Relaxed structures from a DFT study of these cases:
- an N dangling bond (backed by two Si) with Se in place of the N near the interface of Si4O5N2 on Si(001)
- an N dangling bond (backed by two Si) near the interface of Si4O5N2 on Si(001)

They can include metastable forms and reference structures, such as a clean host or a free molecule. Learned potentials proposed many of the starting structures, and made any amorphous part.

A periodic cell (H5N21O54SeSi154, charge +2), relaxed in r2SCAN:
235
Lattice="11.5491 0 0 0 11.5491 0 -0.5436 -0.5228 28.8671" pbc="T T T"
O 10.935 7.33 0.135
O 0.411 11.348 0.327
O 3.327 11.335 0.375
Si 10.312 11.421 0.488
Si 9.351 3.854 0.6
O 5.162 6.008 0.612
Si 4.974 11.262 0.637
Si 2.253 3.524 0.652
Si 4.593 7.526 0.651
Si 5.29 3.257 0.869
Si 9.498 7.453 0.983
Si 2.295 7.573 1.03
Si 1.859 11.346 1.137
Si 9.58 1.787 1.832
O 5.589 8.075 1.825
Si 1.823 5.505 2.036
Si 9.558 9.579 1.966
Si 5.504 5.239 2.058
Si 5.537 1.439 2.189
Si 9.404 5.539 2.247
Si 1.844 1.825 2.262
Si 5.553 9.653 2.304
Si 1.828 9.402 2.399
Si 7.623 1.713 3.298
Si 11.364 1.857 3.429
Si 7.418 5.614 3.432
Si 11.429 5.552 3.432
Si 7.633 9.655 3.406
Si 3.671 5.544 3.515
Si 11.342 9.462 3.517
Si 3.718 1.72 3.637
Si 3.697 9.555 3.749
Si 7.513 7.617 4.722
Si 7.606 -0.073 4.847
Si 7.515 3.658 4.75
Si 11.374 7.498 4.819
Si 11.375 11.443 4.806
Si 3.711 3.681 4.936
Si 11.387 3.707 4.878
Si 3.712 7.5 4.889
Si 3.659 11.436 5.066
Si 9.422 7.538 6.141
Si 9.492 -0.106 6.216
Si 1.756 3.684 6.245
Si 5.659 3.674 6.224
Si 9.426 3.705 6.176
Si 1.748 7.538 6.192
Si 5.653 7.56 6.193
Si 5.673 11.43 6.234
Si 1.681 -0.112 6.264
Si 9.428 5.636 7.546
Si 1.723 9.475 7.547
Si 9.457 9.478 7.521
Si 1.732 1.785 7.622
Si 5.631 1.774 7.604
Si 9.462 1.801 7.581
Si 1.749 5.631 7.583
Si 5.648 5.63 7.557
Si 5.623 9.486 7.561
Si 3.684 1.762 8.927
Si 7.542 1.765 8.946
Si 3.701 5.644 8.918
Si 7.538 5.641 8.946
Si 11.358 5.643 8.928
Si 3.659 9.504 8.88
Si 7.544 9.497 8.911
Si 11.364 9.493 8.908
Si 11.368 1.786 8.961
Si -0.172 -0.151 10.309
Si 3.658 -0.155 10.287
Si 7.524 -0.15 10.315
Si -0.174 3.707 10.289
Si 3.678 3.69 10.259
Si 7.518 3.694 10.269
Si -0.171 7.595 10.271
Si 3.659 7.602 10.256
Si 7.529 7.59 10.275
Si 1.765 3.673 11.636
Si 5.595 3.698 11.623
Si 9.434 3.655 11.609
Si 9.46 7.624 11.623
Si 5.584 7.675 11.608
Si 1.757 -0.156 11.688
Si 5.566 -0.147 11.659
Si 9.455 -0.143 11.673
Si 1.745 7.579 11.655
Si 9.472 5.628 12.825
Si 5.521 5.708 12.836
Si 5.552 1.776 13.008
Si 9.436 1.771 13.043
Si 1.745 5.606 12.95
Si 1.736 1.77 13.054
Si 1.795 9.48 13.077
Si 5.605 9.541 13.102
Si 9.44 9.512 13.065
Si 7.508 5.791 14.035
Si -0.228 5.456 14.242
Si 3.679 5.692 14.301
Si -0.198 1.723 14.442
Si 7.473 1.736 14.376
Si 3.662 1.827 14.434
Si -0.167 9.443 14.398
Si 3.703 9.483 14.522
Si 7.545 9.651 14.507
Si 7.296 3.871 15.265
Si -0.143 7.382 15.513
Si 7.502 7.575 15.567
Si 3.596 3.826 15.729
Si -0.199 -0.219 15.81
Si 3.719 -0.083 15.815
Si -0.277 3.636 15.821
Si 3.711 7.497 15.855
Si 7.603 0.005 16.056
Si 9.037 3.879 16.737
Si 5.604 4.469 16.795
Si 9.459 7.115 16.764
Si 5.751 6.828 16.931
Si 1.661 6.908 16.923
Si 1.731 0.189 17.03
H 1.706 1.687 17.014
Si 1.692 4.39 17.059
Si 5.558 -0.018 17.322
N 9.237 5.457 17.372
Si 9.665 -0.017 17.492
O 8.277 2.784 17.763
O 1.341 7.903 18.192
O 5.338 10.133 18.207
O 6.026 3.979 18.334
N 5.623 1.371 18.425
N 9.726 7.655 18.402
O 10.214 1.145 18.537
O 1.991 3.693 18.513
O 6.233 7.025 18.483
O 9.446 10.251 18.457
Si 6.879 2.619 18.608
Si 9.637 6.022 18.923
Si 1.82 -0.033 19.37
O 11.078 5.451 19.39
Si 9.356 8.956 19.429
O 3.382 8.689 19.545
N 3.536 -0.081 19.613
Si 4.399 9.958 19.554
Si 1.772 8.404 19.668
Si 4.512 1.345 19.799
N 1.02 1.503 19.941
Si 7.079 7.09 19.871
Si 10.843 1.347 20.047
Si 1.898 3.054 20.012
N 7.767 8.68 20.015
O 7.392 2.33 20.102
N 8.403 5.923 20.079
N 1.155 10.015 20.053
N 3.458 2.551 20.57
O 1.304 7.118 20.623
O 7.531 -0.288 20.806
Si 0.389 5.721 20.752
O 10.346 9.051 20.763
O 5.381 9.719 20.813
O 10.575 0.016 20.914
O 10.127 2.525 20.905
O 1.262 4.318 20.892
H 6.08 6.864 20.915
Si 6.985 9.761 21.075
Si 7.028 1.202 21.237
Si -0.127 10.22 21.191
N 5.346 1.186 21.342
Si 8.941 5.657 21.683
N 10.662 5.936 21.929
H 2.876 0.57 22.108
Si 3.865 1.652 22.084
O 8.586 4.175 22.215
Si 9.228 2.695 22.272
O 7.977 1.667 22.457
O 8.05 6.701 22.541
O 7.286 9.284 22.608
O 0.531 10.418 22.676
Si 7.203 7.829 23.317
O 5.619 7.435 23.385
O 10.134 2.488 23.584
Si 10.92 6.229 23.607
O 3.975 2.081 23.655
Se 1.312 5.117 23.96
O 10.806 7.809 23.993
Si 1.003 10.943 24.169
H 7.066 4.406 24.322
O 2.503 0.002 24.405
O 9.678 5.582 24.44
O 3.224 8.107 24.381
O 0.035 0.594 24.639
Si 4.7 7.509 24.713
Si 3.575 1.113 24.937
N 7.835 7.759 24.915
Si 10.46 1.703 24.951
N 0.88 9.525 25.128
N 7.129 4.958 25.167
Si 8.398 6.1 25.301
Si 10.907 8.783 25.3
O 4.614 6.02 25.4
O 9.782 9.934 25.412
O 4.89 0.338 25.495
O 9.183 0.941 25.601
Si 2.203 8.565 25.573
N 5.382 8.618 25.845
O 10.944 2.796 26.031
Si 7.065 8.837 26.038
N 7.267 10.56 26.031
O 3.017 2.082 26.119
Si 1.488 5.592 26.149
Si 5.763 5.145 26.18
Si 8.897 11.031 26.229
O 1.827 7.159 26.307
Si 5.944 -0.064 26.675
O 10.874 7.913 26.659
O 2.975 9.456 26.671
N 5.168 3.662 26.839
O 2.62 4.633 26.783
N 8.886 6.143 26.932
N 0.041 5.271 27.024
Si 3.481 3.304 27.104
Si 4.459 9.119 27.184
O 6.547 1.283 27.352
Si -0.35 3.628 27.373
O 6.309 6.039 27.437
Si 10.472 6.525 27.395
O 7.483 8.385 27.553
O 9.249 11.016 27.827
Si 6.162 2.751 27.949
Si 7.651 6.798 27.937
N 5.124 10.543 27.912
O 0.82 2.845 28.168
O 4.353 7.899 28.228
O 10.014 3.631 28.45
O 7.528 3.45 28.459
H 1.213 7.313 28.556
N 3.274 2.894 28.802

A periodic cell (H5N21O54SeSi154), relaxed in r2SCAN:
235
Lattice="11.5491 0 0 0 11.5491 0 -0.5436 -0.5228 28.8671" pbc="T T T"
O 10.93 7.314 0.133
O 0.413 11.334 0.298
O 3.324 11.314 0.342
Si 10.316 11.402 0.493
Si 9.351 3.834 0.607
O 5.156 5.996 0.599
Si 4.966 11.237 0.645
Si 2.249 3.514 0.664
Si 4.581 7.511 0.652
Si 5.286 3.245 0.883
Si 9.495 7.441 0.995
Si 2.287 7.561 1.036
Si 1.859 11.33 1.127
Si 9.582 1.768 1.822
O 5.579 8.054 1.823
Si 1.819 5.491 2.025
Si 9.565 9.568 1.961
Si 5.498 5.228 2.053
Si 5.528 1.418 2.178
Si 1.846 1.801 2.243
Si 9.401 5.52 2.242
Si 5.549 9.639 2.29
Si 1.83 9.403 2.386
Si 7.617 1.698 3.289
Si 11.366 1.84 3.424
Si 11.427 5.543 3.433
Si 7.411 5.606 3.428
Si 7.63 9.639 3.394
Si 3.667 5.544 3.513
Si 11.348 9.442 3.517
Si 3.712 1.71 3.637
Si 3.702 9.549 3.742
Si 7.511 3.642 4.739
Si 7.51 7.604 4.716
Si 7.601 -0.087 4.834
Si 11.367 7.485 4.815
Si 11.372 11.431 4.791
Si 3.708 3.672 4.922
Si 11.386 3.69 4.865
Si 3.707 7.499 4.879
Si 3.651 11.431 5.055
Si 9.419 7.522 6.141
Si 1.752 3.673 6.24
Si 5.654 3.664 6.218
Si 9.423 3.692 6.169
Si 1.743 7.525 6.19
Si 5.647 7.548 6.19
Si 5.666 11.416 6.225
Si 9.491 11.427 6.205
Si 1.676 11.423 6.257
Si 9.422 5.621 7.545
Si 1.711 9.466 7.538
Si 9.451 9.466 7.518
Si 1.726 1.772 7.613
Si 5.629 1.759 7.594
Si 9.457 1.784 7.573
Si 1.746 5.62 7.58
Si 5.651 5.619 7.555
Si 5.619 9.474 7.555
Si 3.68 1.75 8.919
Si 7.538 1.754 8.943
Si 3.698 5.629 8.916
Si 11.355 5.627 8.928
Si 3.648 9.492 8.872
Si 7.54 9.484 8.91
Si 11.36 9.479 8.909
Si 11.366 1.775 8.959
Si 7.534 5.625 8.951
Si -0.179 -0.164 10.311
Si 3.653 -0.17 10.28
Si 7.52 -0.163 10.318
Si -0.18 3.692 10.294
Si 3.679 3.674 10.259
Si 7.517 3.677 10.274
Si -0.178 7.583 10.275
Si 3.655 7.594 10.253
Si 7.528 7.58 10.28
Si 9.43 3.643 11.616
Si 1.764 3.658 11.634
Si 5.592 3.684 11.626
Si 9.456 7.608 11.629
Si 5.577 7.663 11.605
Si 1.756 -0.168 11.685
Si 5.557 -0.159 11.655
Si 9.45 -0.154 11.681
Si 1.742 7.561 11.654
Si 9.468 5.614 12.837
Si 5.527 5.698 12.839
Si 5.55 1.757 13.011
Si 1.742 5.588 12.957
Si 1.732 1.757 13.059
Si 9.431 1.762 13.055
Si 1.791 9.467 13.076
Si 5.603 9.529 13.104
Si 9.437 9.498 13.073
Si 7.502 5.779 14.036
Si -0.229 5.442 14.243
Si 3.682 5.677 14.295
Si -0.2 1.713 14.442
Si 7.464 1.725 14.377
Si 3.661 1.815 14.433
Si -0.166 9.428 14.396
Si 3.7 9.468 14.519
Si 7.539 9.637 14.508
Si 7.302 3.86 15.274
Si -0.148 7.37 15.518
Si 7.502 7.562 15.575
Si 3.597 3.815 15.734
Si -0.206 -0.232 15.813
Si 3.718 -0.096 15.815
Si -0.285 3.622 15.833
Si 3.71 7.479 15.854
Si 7.601 -0.006 16.059
Si 9.038 3.868 16.734
Si 5.603 4.454 16.794
Si 9.457 7.106 16.759
Si 5.747 6.81 16.927
Si 1.662 6.89 16.914
Si 1.729 0.177 17.022
H 1.713 1.675 17.027
Si 1.688 4.377 17.05
Si 5.557 -0.032 17.315
N 9.233 5.448 17.378
Si 9.657 -0.031 17.483
O 8.28 2.775 17.777
O 1.345 7.883 18.195
O 5.337 10.122 18.216
O 6.019 3.966 18.343
N 5.624 1.356 18.431
N 9.728 7.644 18.408
O 10.21 1.127 18.54
O 1.988 3.687 18.517
O 6.222 7.013 18.49
O 9.444 10.244 18.468
Si 6.878 2.61 18.606
Si 9.636 6.011 18.918
Si 1.816 -0.045 19.358
O 11.073 5.437 19.399
Si 9.355 8.944 19.427
N 3.532 -0.094 19.621
O 3.381 8.678 19.558
Si 4.397 9.948 19.555
Si 1.769 8.39 19.665
Si 4.511 1.332 19.796
N 1.017 1.492 19.943
Si 7.078 7.077 19.866
Si 10.841 1.332 20.043
Si 1.895 3.043 20.008
N 7.766 8.668 20.017
O 7.385 2.321 20.107
N 8.402 5.912 20.08
N 1.151 10.002 20.05
N 3.454 2.538 20.571
O 1.302 7.107 20.63
O 7.528 -0.3 20.814
Si 0.387 5.709 20.754
O 10.341 9.042 20.769
O 5.378 9.708 20.818
O 10.577 0.007 20.922
O 10.124 2.51 20.907
O 1.261 4.306 20.898
H 6.086 6.853 20.919
Si 6.983 9.746 21.075
Si 7.022 1.19 21.236
Si -0.127 10.208 21.189
N 5.341 1.171 21.345
Si 8.94 5.646 21.68
N 10.659 5.924 21.932
H 2.87 0.557 22.109
Si 3.859 1.638 22.082
O 8.586 4.162 22.215
Si 9.225 2.681 22.271
O 7.971 1.657 22.459
O 8.05 6.688 22.542
O 7.282 9.27 22.609
O 0.535 10.403 22.674
Si 7.201 7.813 23.318
O 5.618 7.417 23.384
O 10.129 2.471 23.585
Si 10.916 6.216 23.609
O 3.969 2.068 23.652
Se 1.305 5.104 23.96
O 10.803 7.797 23.992
Si 1.003 10.929 24.168
H 7.069 4.389 24.324
O 2.501 -0.009 24.406
O 9.672 5.569 24.439
O 3.224 8.088 24.375
O 0.033 0.58 24.633
Si 4.7 7.492 24.715
Si 3.575 1.102 24.94
N 7.833 7.746 24.913
Si 10.459 1.688 24.953
N 0.88 9.508 25.123
N 7.127 4.945 25.166
Si 8.395 6.088 25.306
Si 10.905 8.769 25.302
O 4.615 6.002 25.397
O 9.782 9.921 25.41
O 4.891 0.325 25.488
O 9.183 0.923 25.599
Si 2.204 8.548 25.569
N 5.38 8.604 25.841
O 10.949 2.782 26.026
Si 7.061 8.824 26.039
N 7.264 10.547 26.024
O 3.018 2.073 26.117
Si 5.762 5.127 26.186
Si 1.485 5.575 26.154
Si 8.894 11.014 26.236
O 1.825 7.143 26.297
Si 5.939 -0.079 26.679
O 10.875 7.894 26.654
O 2.977 9.441 26.658
N 5.167 3.647 26.84
O 2.622 4.617 26.771
N 8.885 6.134 26.931
N 0.037 5.255 27.019
Si 3.48 3.29 27.118
Si 4.458 9.104 27.188
O 6.541 1.271 27.346
Si -0.349 3.609 27.379
O 6.313 6.03 27.43
Si 10.471 6.509 27.4
O 7.483 8.371 27.548
O 9.242 10.996 27.826
Si 7.652 6.785 27.946
N 5.124 10.526 27.907
Si 6.157 2.736 27.964
O 0.824 2.833 28.165
O 4.346 7.876 28.217
O 10.005 3.614 28.436
O 7.53 3.434 28.453
H 1.214 7.295 28.556
N 3.272 2.884 28.801

A periodic cell (H5N21O54SeSi154), relaxed in HSE06:
235
Lattice="11.5491 0 0 0 11.5491 0 -0.5436 -0.5228 28.8671" pbc="T T T"
O 10.931 7.308 0.123
O 0.405 11.342 0.32
O 3.317 11.317 0.356
Si 10.312 11.407 0.513
Si 9.351 3.827 0.603
O 5.157 6.011 0.616
Si 4.957 11.241 0.646
Si 2.246 3.527 0.671
Si 4.581 7.522 0.673
Si 5.269 3.26 0.884
Si 9.501 7.444 0.984
Si 2.287 7.564 1.056
Si 1.854 11.337 1.139
Si 9.585 1.773 1.837
O 5.573 8.064 1.844
Si 1.823 5.495 2.043
Si 9.569 9.568 1.967
Si 5.493 5.237 2.063
Si 5.52 1.427 2.175
Si 1.849 1.81 2.249
Si 9.405 5.522 2.234
Si 5.545 9.65 2.3
Si 1.827 9.41 2.397
Si 7.613 1.704 3.29
Si 11.37 1.848 3.432
Si 11.425 5.547 3.437
Si 7.416 5.607 3.428
Si 7.631 9.643 3.396
Si 3.668 5.552 3.526
Si 11.347 9.446 3.526
Si 3.714 1.716 3.643
Si 3.7 9.558 3.75
Si 7.511 3.646 4.739
Si 7.511 7.608 4.715
Si 7.601 -0.081 4.833
Si 11.367 7.488 4.819
Si 11.372 11.438 4.794
Si 3.711 3.677 4.928
Si 11.386 3.697 4.87
Si 3.707 7.507 4.885
Si 3.651 11.441 5.061
Si 9.418 7.527 6.142
Si 1.753 3.68 6.242
Si 5.656 3.669 6.22
Si 9.421 3.697 6.17
Si 1.742 7.53 6.192
Si 5.65 7.554 6.189
Si 5.668 11.421 6.224
Si 9.49 11.434 6.204
Si 1.675 11.43 6.259
Si 9.421 5.627 7.543
Si 1.711 9.471 7.537
Si 9.451 9.472 7.514
Si 1.725 1.778 7.612
Si 5.631 1.764 7.593
Si 9.457 1.789 7.572
Si 1.747 5.626 7.58
Si 5.652 5.625 7.553
Si 5.621 9.48 7.553
Si 3.68 1.755 8.915
Si 7.539 1.759 8.941
Si 3.699 5.636 8.914
Si 7.534 5.632 8.948
Si 11.354 5.633 8.925
Si 3.649 9.498 8.867
Si 7.541 9.491 8.907
Si 11.36 9.486 8.904
Si 11.365 1.781 8.956
Si 3.655 7.601 10.247
Si -0.179 -0.158 10.307
Si 3.653 -0.164 10.275
Si 7.521 -0.158 10.314
Si -0.179 3.698 10.288
Si 3.68 3.679 10.252
Si 7.518 3.683 10.268
Si -0.178 7.59 10.269
Si 7.529 7.587 10.275
Si 5.558 -0.154 11.648
Si 9.431 3.649 11.607
Si 1.764 3.665 11.625
Si 5.593 3.688 11.616
Si 1.741 7.569 11.646
Si 9.457 7.617 11.621
Si 5.577 7.671 11.597
Si 1.756 -0.162 11.678
Si 9.45 -0.147 11.675
Si 9.471 5.622 12.825
Si 5.527 5.702 12.822
Si 1.744 5.596 12.947
Si 1.733 1.765 13.049
Si 5.551 1.763 13.001
Si 9.431 1.769 13.045
Si 1.789 9.473 13.069
Si 5.603 9.534 13.096
Si 9.436 9.505 13.066
Si 7.502 5.786 14.016
Si -0.227 5.451 14.231
Si 3.686 5.681 14.279
Si -0.199 1.724 14.43
Si 7.464 1.731 14.364
Si 3.662 1.822 14.419
Si -0.167 9.435 14.389
Si 3.699 9.472 14.508
Si 7.538 9.645 14.499
Si 7.304 3.87 15.256
Si -0.147 7.375 15.509
Si 7.504 7.562 15.555
Si 3.597 3.822 15.716
Si -0.208 -0.219 15.799
Si 3.714 -0.089 15.8
Si -0.286 3.634 15.817
Si 3.716 7.478 15.835
Si 7.595 0.003 16.048
Si 9.035 3.877 16.721
Si 9.453 7.103 16.744
Si 5.603 4.461 16.771
Si 5.754 6.814 16.912
Si 1.67 6.89 16.895
Si 1.726 0.201 17.002
H 1.71 1.699 16.988
Si 1.689 4.383 17.032
Si 5.547 -0.018 17.304
N 9.235 5.452 17.373
Si 9.653 -0.02 17.469
O 8.268 2.777 17.75
O 1.371 7.876 18.181
O 5.328 10.14 18.204
O 6.013 3.968 18.317
N 5.612 1.369 18.413
N 9.711 7.654 18.387
O 9.438 10.249 18.441
O 10.205 1.129 18.534
O 1.983 3.7 18.501
O 6.234 7.023 18.469
Si 6.871 2.615 18.584
Si 9.63 6.027 18.91
Si 1.815 -0.029 19.338
O 11.066 5.462 19.397
Si 9.352 8.957 19.406
Si 4.394 9.967 19.545
N 3.527 -0.077 19.604
Si 1.778 8.398 19.648
O 3.385 8.694 19.553
Si 4.504 1.348 19.78
Si 7.08 7.096 19.85
N 1.014 1.506 19.922
Si 10.841 1.334 20.033
Si 1.889 3.058 19.991
N 7.766 8.687 20.006
N 1.157 10.011 20.023
O 7.38 2.321 20.081
N 8.401 5.933 20.075
N 3.445 2.548 20.558
O 1.303 7.123 20.617
Si 0.384 5.73 20.746
O 10.349 9.053 20.736
O 7.522 -0.289 20.825
O 5.377 9.728 20.803
O 10.593 0.008 20.909
O 10.123 2.498 20.91
O 1.255 4.323 20.878
H 6.082 6.877 20.9
Si 6.978 9.757 21.069
Si 7.013 1.205 21.22
Si -0.115 10.209 21.166
N 5.334 1.191 21.323
Si 8.939 5.662 21.672
N 10.657 5.951 21.924
H 2.867 0.559 22.092
Si 3.852 1.644 22.065
O 8.604 4.173 22.196
Si 9.22 2.685 22.266
O 7.95 1.683 22.443
O 8.034 6.689 22.536
O 7.268 9.267 22.598
O 0.546 10.392 22.654
Si 7.186 7.816 23.31
O 5.605 7.424 23.384
O 3.967 2.062 23.638
O 10.103 2.462 23.591
Si 10.904 6.236 23.602
Se 1.287 5.12 23.945
O 10.79 7.81 23.997
Si 1.001 10.922 24.149
H 7.066 4.394 24.327
O 2.491 0.001 24.39
O 9.659 5.587 24.423
O 3.223 8.084 24.381
O 0.016 0.563 24.601
Si 4.699 7.494 24.72
Si 3.575 1.1 24.927
N 7.815 7.753 24.906
Si 10.456 1.675 24.95
N 0.881 9.507 25.114
N 7.125 4.952 25.166
Si 8.386 6.101 25.296
Si 10.905 8.772 25.309
O 4.623 6.007 25.401
O 9.778 9.914 25.445
O 4.883 0.312 25.475
O 9.192 0.914 25.618
Si 2.199 8.539 25.569
N 5.371 8.607 25.849
O 10.973 2.759 26.02
Si 7.052 8.829 26.038
N 7.258 10.551 26.036
O 3.035 2.068 26.111
Si 1.473 5.568 26.139
Si 5.765 5.132 26.19
O 1.818 7.133 26.29
Si 8.89 11.012 26.26
Si 5.923 -0.08 26.677
O 2.608 4.602 26.74
O 10.89 7.887 26.653
O 2.967 9.423 26.665
N 5.163 3.657 26.845
N 8.886 6.147 26.917
N 0.027 5.244 27.006
Si 3.477 3.292 27.11
Si 4.45 9.102 27.196
O 6.508 1.275 27.343
Si -0.356 3.599 27.37
O 6.321 6.028 27.434
Si 10.472 6.505 27.391
O 7.479 8.372 27.542
Si 7.658 6.791 27.937
N 5.108 10.529 27.907
O 9.229 11 27.85
Si 6.14 2.737 27.969
O 0.807 2.844 28.186
O 4.346 7.889 28.24
O 9.978 3.595 28.402
O 7.512 3.413 28.479
H 1.218 7.28 28.571
N 3.261 2.901 28.796
